Crystal record: BaAl2SnO6 (R-3)

BaAl2SnO6 was built from BaB2SnO6 (R-3; itself a constructed crystal) by replacing B by Al.

How was it computed?
We optimised the atoms and lattice with plane-wave r2SCAN, keeping the symmetry. We then ran the hybrid HSE06 on the result. For comparison we relaxed it with PBEsol and the machine-learned potential MACE-MPA-0.

Computing times, on virtual CPUs of a shared Intel Xeon server
Method | k-points | One run
r2SCAN | 6×6×6 | 94 s on 1 CPU
PBEsol | 6×6×6 | 53 s on 1 CPU
HSE06 | 3×3×3 | 47 s on 1 CPU
DD-RSH-CAM | 3×3×3 | 61 s on 1 CPU
MACE-MPA-0 | n/a | under 1 s on 1 CPU
One run is the wall time to compute the 10-atom cell from scratch, at fixed geometry with those k-points, plus any analysis of its bands, orbitals and charges, which differs between methods. One run of DD-RSH-CAM leaves out the run for its permittivity.

An atom moved by 1.1 Å as the cell relaxed, so its bonds may not be those that it was built with.

Where are the atoms?
data_BaAl2SnO6
_symmetry_space_group_name_H-M 'R-3'
_symmetry_Int_Tables_number 148
_cell_length_a 5.1
_cell_length_b 5.1
_cell_length_c 18.956
_cell_angle_alpha 90
_cell_angle_beta 90
_cell_angle_gamma 120
loop_
_atom_site_label
_atom_site_fract_x
_atom_site_fract_y
_atom_site_fract_z
Al1 0 0 0.1731
O1 0.329 0.0168 0.1133
Sn1 0 0 0.5
Ba1 0 0 0

Sn has 6 O at 2.06 Å.

What does the calculation predict?
Property | r2SCAN | HSE06 | PBEsol | MACE-MPA-0
Band gap (eV) | 4.22 | 5.24 | 3.68 | n/a
Formation energy (eV/atom) | −2.814 | n/a | −2.649 | −2.722
Volume per atom (Å³) | 14.23 | n/a | 14.15 | 14.79
Mean static permittivity | 10.1 | n/a | 10.4 | n/a
Bulk modulus (GPa) | n/a | n/a | 110 | 112
Harmonic-mean electron mass (m_e) | 0.467 | n/a | 0.421 | n/a

In r2SCAN the gap is indirect; the valence edge is mainly O p; the conduction edge is mainly Ba s and O s. The hybrid DD-RSH-CAM in a DFT program disagrees on the band gap, giving 7.31 eV.

What is known of its stability?
At 0 K, r2SCAN finds no imaginary vibration at the zone centre.